Relaxed surfaces of Ga2Ge2O7 (P21/c)

Miller indices refer to the conventional cell with roughly a = 5.0 Å, b = 9.8 Å, c = 5.7 Å, beta = 103.1°. A slab's termination, or an adsorbate's site, needn't be the most stable one. Unless it was free, the lattice is the bulk crystal's, which may come from another functional.

A (100) slab (12 Ga, 12 Ge and 42 O atoms), relaxed in r2SCAN:
66
Lattice="5.5942 0 0 0 9.7059 0 0 0 27.7537" pbc="T T F"
O 0.318 2.117 6.756
O 3.115 2.736 6.756
O 2.319 0.081 7.342
O 5.116 4.772 7.342
Ge 1.859 1.742 7.47
Ge 4.656 3.111 7.47
Ga 4.744 5.805 8.774
O 1.131 7.037 8.779
O 3.928 7.522 8.779
Ga 1.947 8.754 8.774
O 1.833 2.254 9.21
O 4.63 2.599 9.21
O 3.243 4.961 9.478
O 0.446 9.597 9.478
Ge 1.88 5.891 9.879
Ge 4.677 8.668 9.879
O 0.434 4.876 10.103
O 3.231 9.683 10.103
Ga 3.312 1.876 10.372
Ga 0.514 2.977 10.372
O 2.235 6.848 11.343
O 5.032 7.711 11.343
O 4.916 1.948 11.595
O 2.119 2.905 11.595
O 4.06 4.869 12.4
O 1.263 9.689 12.4
Ga 3.909 6.677 12.452
Ga 1.112 7.882 12.452
Ge 5.573 0.983 12.959
Ge 2.776 3.87 12.959
O 5.524 7.004 13.638
O 2.727 7.555 13.638
O 4.462 0 13.877
O 1.665 4.853 13.877
O 0.603 2.151 14.115
O 3.4 2.702 14.115
Ge 0.554 5.836 14.794
Ge 3.351 8.723 14.794
Ga 2.218 1.824 15.302
Ga 5.015 3.029 15.302
O 2.067 0.017 15.354
O 4.864 4.836 15.354
O 1.211 6.801 16.159
O 4.008 7.757 16.159
O 3.892 1.995 16.411
O 1.095 2.858 16.411
Ga 2.815 6.729 17.382
Ga 0.018 7.83 17.382
O 0.098 0.023 17.651
O 2.896 4.83 17.651
Ge 4.247 1.038 17.874
Ge 1.45 3.815 17.874
O 2.884 0.108 18.276
O 0.087 4.744 18.276
O 4.294 7.107 18.544
O 1.497 7.452 18.544
Ga 1.383 0.952 18.979
O 4.996 2.184 18.974
O 2.199 2.669 18.974
Ga 4.18 3.901 18.979
Ge 4.268 6.595 20.284
Ge 1.471 7.964 20.284
O 3.808 4.934 20.412
O 1.011 9.625 20.412
O 0.215 6.97 20.998
O 3.012 7.589 20.998

A (100) slab (20 Ga, 20 Ge and 70 O atoms), relaxed in r2SCAN with the first 42 atoms held:
110
Lattice="5.5942 0 0 0 9.7059 0 0 0 37.4847" pbc="T T F"
O 0.579 2.125 14.366
O 3.376 2.728 14.366
Ge 0.494 5.857 14.644
Ge 3.291 8.701 14.644
O 4.886 4.866 15.376
O 2.089 9.693 15.376
Ga 2.159 1.804 15.536
Ga 4.957 3.049 15.536
O 1.192 6.893 15.918
O 3.989 7.666 15.918
O 3.803 2.04 16.701
O 1.006 2.813 16.701
Ga 2.835 6.657 17.083
Ga 0.038 7.902 17.083
O 0.109 0.013 17.243
O 2.906 4.84 17.243
Ge 4.501 1.004 17.976
Ge 1.704 3.848 17.976
O 4.416 6.978 18.253
O 1.619 7.58 18.253
O 3.33 0 18.742
O 0.533 4.853 18.742
O 5.041 2.125 19.231
O 2.244 2.728 19.231
Ge 4.956 5.857 19.509
Ge 2.159 8.701 19.509
O 3.754 4.866 20.241
O 0.957 9.693 20.241
Ga 1.027 1.804 20.401
Ga 3.824 3.049 20.401
O 0.059 6.893 20.784
O 2.857 7.666 20.784
O 2.671 2.04 21.567
O 5.468 2.813 21.567
Ga 1.703 6.657 21.949
Ga 4.5 7.902 21.949
O 4.571 0.013 22.109
O 1.774 4.84 22.109
Ge 3.369 1.004 22.841
Ge 0.572 3.848 22.841
O 3.284 6.978 23.119
O 0.487 7.58 23.119
O 0.337 2.099 6.863
O 3.134 2.754 6.863
O 2.369 0.092 7.358
O 5.167 4.761 7.358
Ge 1.885 1.74 7.567
Ge 4.682 3.113 7.567
Ga 4.805 5.91 8.697
O 1.071 6.927 8.69
O 3.868 7.632 8.69
Ga 2.008 8.649 8.697
O 1.871 2.259 9.305
O 4.668 2.594 9.305
O 3.341 5.038 9.449
O 0.544 9.521 9.449
Ge 1.892 5.838 9.832
Ge 4.689 8.721 9.832
O 3.292 0.021 10.162
O 0.495 4.832 10.162
Ga 3.354 1.883 10.473
Ga 0.557 2.97 10.473
O 2.253 6.919 11.198
O 5.05 7.64 11.198
O 4.978 2.023 11.723
O 2.181 2.83 11.723
Ga 3.88 6.653 12.326
Ga 1.083 7.906 12.326
O 1.253 0.008 12.449
O 4.05 4.845 12.449
Ge 0.02 1.032 13.078
Ge 2.817 3.821 13.078
O 5.469 7.016 13.493
O 2.672 7.543 13.493
O 4.377 0.01 13.741
O 1.58 4.843 13.741
O 5.08 4.862 23.744
O 2.283 9.696 23.744
O 3.988 2.163 23.991
O 1.191 2.69 23.991
Ge 3.843 5.885 24.406
Ge 1.046 8.674 24.406
O 2.61 4.861 25.036
O 5.407 9.698 25.036
Ga 5.577 1.8 25.158
Ga 2.78 3.053 25.158
O 4.478 6.876 25.762
O 1.681 7.683 25.762
O 1.61 2.066 26.286
O 4.407 2.787 26.286
Ga 0.509 6.736 27.012
Ga 3.306 7.823 27.012
O 0.571 4.874 27.323
O 3.368 9.685 27.323
Ge 1.971 0.985 27.653
Ge 4.768 3.868 27.653
O 0.522 0.185 28.036
O 3.319 4.668 28.036
O 1.992 7.112 28.18
O 4.789 7.447 28.18
Ga 4.652 1.057 28.788
O 2.792 2.074 28.795
O 5.589 2.779 28.795
Ga 1.855 3.796 28.788
Ge 1.977 6.593 29.917
Ge 4.774 7.966 29.917
O 1.493 4.945 30.127
O 4.29 9.614 30.127
O 3.526 6.952 30.622
O 0.728 7.607 30.622
